Relaxed structures: Fm-3m Cu(111) on I-42d SiO2(101)

8 cells of Cu(111) on 2 of SiO2(101), with [10-1] along [010]; the film is strained by +0.4% and −3.2% in the plane and +1.0% along its normal. The learned potential PET-MAD placed the film on the substrate, for up to three pairs of terminations. DFT then relaxed up to 6 Å on each side of the interface, with the rest of the substrate held and the rest of the film rigid, and the same atoms of each slab alone.

The interface (Cu48O40Si20), relaxed in r2SCAN+rVV10:
108
Lattice="4.8856 0 0 0 8.7825 0 0 0 44.8" pbc="T T F"
O 2.975 2.514 6.636
Si 2.403 2.222 8.028
O 1.163 1.141 8.205
O 3.547 5.538 8.237
Si 4.617 6.591 8.69
O 4.251 8.094 8.725
O 1.742 3.575 8.813
O 1.177 6.148 9.062
Si 4.835 0.843 9.184
O 3.536 1.757 9.174
Si 2.328 4.968 9.203
O 0.502 0.658 10.695
O 2.955 5.136 10.682
Si 0 0.629 12.229
Si 2.443 5.02 12.229
O 1.221 3.969 12.299
O 3.664 8.36 12.299
O 4.359 2.066 12.737
O 1.916 6.458 12.737
O 1.221 0.164 13.175
Si 0 3.504 13.244
O 3.664 4.555 13.175
Si 2.443 7.895 13.244
O 0.527 3.425 14.767
O 2.97 7.816 14.767
Si 0 3.347 16.289
Si 2.443 7.738 16.289
O 3.664 2.295 16.358
O 1.221 6.687 16.358
O 1.916 0.393 16.797
O 4.359 4.784 16.797
O 1.221 2.882 17.235
O 3.664 7.273 17.235
Si 2.443 1.831 17.304
Si 0 6.222 17.304
O 2.97 1.752 18.827
O 0.527 6.143 18.827
Si 2.443 1.673 20.349
Si 0 6.065 20.349
O 1.221 0.622 20.418
O 3.664 5.013 20.418
O 1.916 3.111 20.857
O 4.359 7.502 20.857
O 3.671 1.211 21.291
O 1.22 5.602 21.285
Si 0 0.149 21.369
Si 2.442 4.558 21.362
O 2.984 4.578 22.882
O 0.502 8.758 22.888
O 0.976 3.673 24.21
Si 4.883 0.056 24.42
Si 2.316 4.573 24.354
O 4.314 1.552 24.649
O 3.713 7.785 24.75
O 1.894 6.02 24.92
Si 4.775 2.994 25.193
O 3.433 3.914 25.345
O 1.269 8.543 25.377
Si 2.419 7.391 25.686
O 0.587 2.83 26.639
Cu 1.946 1.958 27.933
Cu 1.996 6.429 27.891
Cu 4.397 6.406 27.928
Cu 3.159 8.526 27.9
Cu 4.326 1.923 28.017
Cu 3.177 4.216 27.998
Cu 0.742 4.297 27.984
Cu 0.727 8.554 27.961
Cu 0.719 1.216 30.017
Cu 3.144 1.212 29.969
Cu 1.949 3.416 30.005
Cu 4.393 3.423 30.026
Cu 0.736 5.632 29.977
Cu 3.171 5.621 30.006
Cu 1.938 7.812 30.035
Cu 4.386 7.816 30.006
Cu 1.941 0.456 32.086
Cu 4.377 0.455 32.077
Cu 0.722 2.648 32.08
Cu 3.164 2.642 32.078
Cu 1.941 4.843 32.08
Cu 4.387 4.848 32.082
Cu 0.715 7.034 32.085
Cu 3.162 7.038 32.073
Cu 1.939 1.877 34.157
Cu 4.381 1.877 34.157
Cu 0.717 4.072 34.157
Cu 3.16 4.072 34.157
Cu 1.939 6.268 34.157
Cu 4.381 6.268 34.157
Cu 0.717 8.464 34.157
Cu 3.16 8.464 34.157
Cu 0.714 1.125 36.206
Cu 3.157 1.125 36.206
Cu 1.935 3.32 36.206
Cu 4.378 3.32 36.206
Cu 0.714 5.516 36.206
Cu 3.157 5.516 36.206
Cu 1.935 7.712 36.206
Cu 4.378 7.712 36.206
Cu 1.936 0.366 38.254
Cu 4.379 0.366 38.254
Cu 0.715 2.561 38.254
Cu 3.158 2.561 38.254
Cu 1.936 4.757 38.254
Cu 4.379 4.757 38.254
Cu 0.715 6.953 38.254
Cu 3.158 6.953 38.254

The strained slab of Fm-3m Cu(111) alone (Cu48), relaxed in r2SCAN+rVV10:
48
Lattice="4.8856 0 0 0 8.7825 0 0 0 24" pbc="T T F"
Cu 1.936 1.991 6.841
Cu 4.379 1.991 6.842
Cu 0.715 4.186 6.842
Cu 3.158 4.186 6.842
Cu 1.936 6.382 6.842
Cu 4.379 6.382 6.842
Cu 0.715 8.578 6.842
Cu 3.158 8.578 6.841
Cu 0.714 1.225 8.892
Cu 3.157 1.224 8.891
Cu 1.936 3.42 8.891
Cu 4.379 3.421 8.892
Cu 0.714 5.616 8.892
Cu 3.157 5.616 8.891
Cu 1.935 7.812 8.892
Cu 4.378 7.811 8.891
Cu 1.935 0.451 10.958
Cu 4.378 0.451 10.958
Cu 0.714 2.647 10.959
Cu 3.156 2.646 10.958
Cu 1.935 4.842 10.958
Cu 4.377 4.842 10.958
Cu 0.713 7.038 10.958
Cu 3.156 7.037 10.958
Cu 1.934 1.876 13.026
Cu 4.377 1.876 13.026
Cu 0.713 4.071 13.026
Cu 3.156 4.071 13.026
Cu 1.934 6.267 13.026
Cu 4.377 6.267 13.026
Cu 0.713 8.463 13.026
Cu 3.156 8.463 13.026
Cu 0.71 1.124 15.074
Cu 3.152 1.124 15.074
Cu 1.931 3.319 15.074
Cu 4.374 3.319 15.074
Cu 0.71 5.515 15.074
Cu 3.152 5.515 15.074
Cu 1.931 7.711 15.074
Cu 4.374 7.711 15.074
Cu 1.932 0.365 17.122
Cu 4.375 0.365 17.122
Cu 0.711 2.56 17.122
Cu 3.154 2.56 17.122
Cu 1.932 4.756 17.122
Cu 4.375 4.756 17.122
Cu 0.711 6.952 17.122
Cu 3.154 6.952 17.122

The interface (Cu48O40Si20), relaxed in r2SCAN+rVV10:
108
Lattice="4.8856 0 0 0 8.7825 0 0 0 46.08" pbc="T T F"
O 3.47 1.858 6.659
O 1.534 0.347 7.972
Si 2.911 1.29 7.955
O 3.865 0.23 8.851
Si 0.498 8.667 9.043
O 2.578 2.36 9.216
O 0.556 7.126 9.556
O 0.921 0.889 10.651
Si 2.224 2.092 10.722
O 3.499 5.453 10.732
Si 4.723 6.504 10.885
O 1.781 3.452 11.455
O 3.388 1.499 11.674
O 1.038 5.882 11.744
O 4.134 7.805 11.667
Si 2.342 4.955 11.773
Si 4.638 0.527 11.858
O 0.527 0.708 13.254
O 2.97 5.099 13.254
Si 0 0.629 14.776
O 1.221 3.969 14.845
Si 2.443 5.02 14.776
O 3.664 8.36 14.845
O 4.359 2.066 15.283
O 1.916 6.458 15.283
O 1.221 0.164 15.722
O 3.664 4.555 15.722
Si 0 3.504 15.791
Si 2.443 7.895 15.791
O 0.527 3.425 17.313
O 2.97 7.816 17.313
Si 0 3.347 18.836
Si 2.443 7.738 18.836
O 3.664 2.295 18.905
O 1.221 6.687 18.905
O 1.916 0.393 19.343
O 4.359 4.784 19.343
O 1.221 2.882 19.782
O 3.664 7.273 19.782
Si 2.443 1.831 19.851
Si 0 6.222 19.851
O 2.97 1.752 21.373
O 0.527 6.143 21.373
O 0.827 1.082 22.8
Si 2.307 1.738 22.851
Si 0.401 6.071 22.982
O 2.238 3.228 23.44
O 4.269 4.887 23.373
O 4.74 7.484 23.507
O 1.834 5.792 23.663
Si 4.757 0.266 23.831
O 3.245 0.809 23.761
Si 2.841 4.591 24.063
O 0.378 0.501 25.336
O 3.055 4.484 25.666
O 1.176 2.86 26.253
Si 0.253 1.566 26.533
O 3.61 2.1 26.739
Si 2.603 3.43 26.844
O 0.757 0.789 27.862
Cu 2.187 4.324 28.993
Cu 3.362 2.155 29.228
Cu 4.587 4.357 29.17
Cu 0.911 6.478 29.21
Cu 3.343 6.496 29.18
Cu 4.511 8.646 29.206
Cu 2.119 8.677 29.156
Cu 0.93 2.211 29.283
Cu 0.909 3.564 31.235
Cu 3.347 3.553 31.239
Cu 2.123 5.719 31.216
Cu 4.561 5.745 31.241
Cu 0.896 7.938 31.247
Cu 3.331 7.944 31.204
Cu 2.135 1.346 31.255
Cu 4.566 1.356 31.256
Cu 0.899 0.588 33.316
Cu 3.341 0.581 33.323
Cu 2.118 2.784 33.316
Cu 4.56 2.785 33.321
Cu 0.895 4.982 33.31
Cu 3.337 4.98 33.303
Cu 2.119 7.171 33.297
Cu 4.555 7.175 33.301
Cu 0.894 2.01 35.388
Cu 3.337 2.01 35.388
Cu 2.115 4.206 35.388
Cu 4.558 4.206 35.388
Cu 0.894 6.402 35.388
Cu 3.337 6.402 35.388
Cu 2.115 8.597 35.388
Cu 4.558 8.597 35.388
Cu 2.112 1.258 37.436
Cu 4.555 1.258 37.436
Cu 0.891 3.454 37.436
Cu 3.333 3.454 37.436
Cu 2.112 5.65 37.436
Cu 4.555 5.65 37.436
Cu 0.891 7.845 37.436
Cu 3.333 7.845 37.436
Cu 0.892 0.499 39.484
Cu 3.335 0.499 39.484
Cu 2.113 2.695 39.484
Cu 4.556 2.695 39.484
Cu 0.892 4.891 39.484
Cu 3.335 4.891 39.484
Cu 2.113 7.086 39.484
Cu 4.556 7.086 39.484
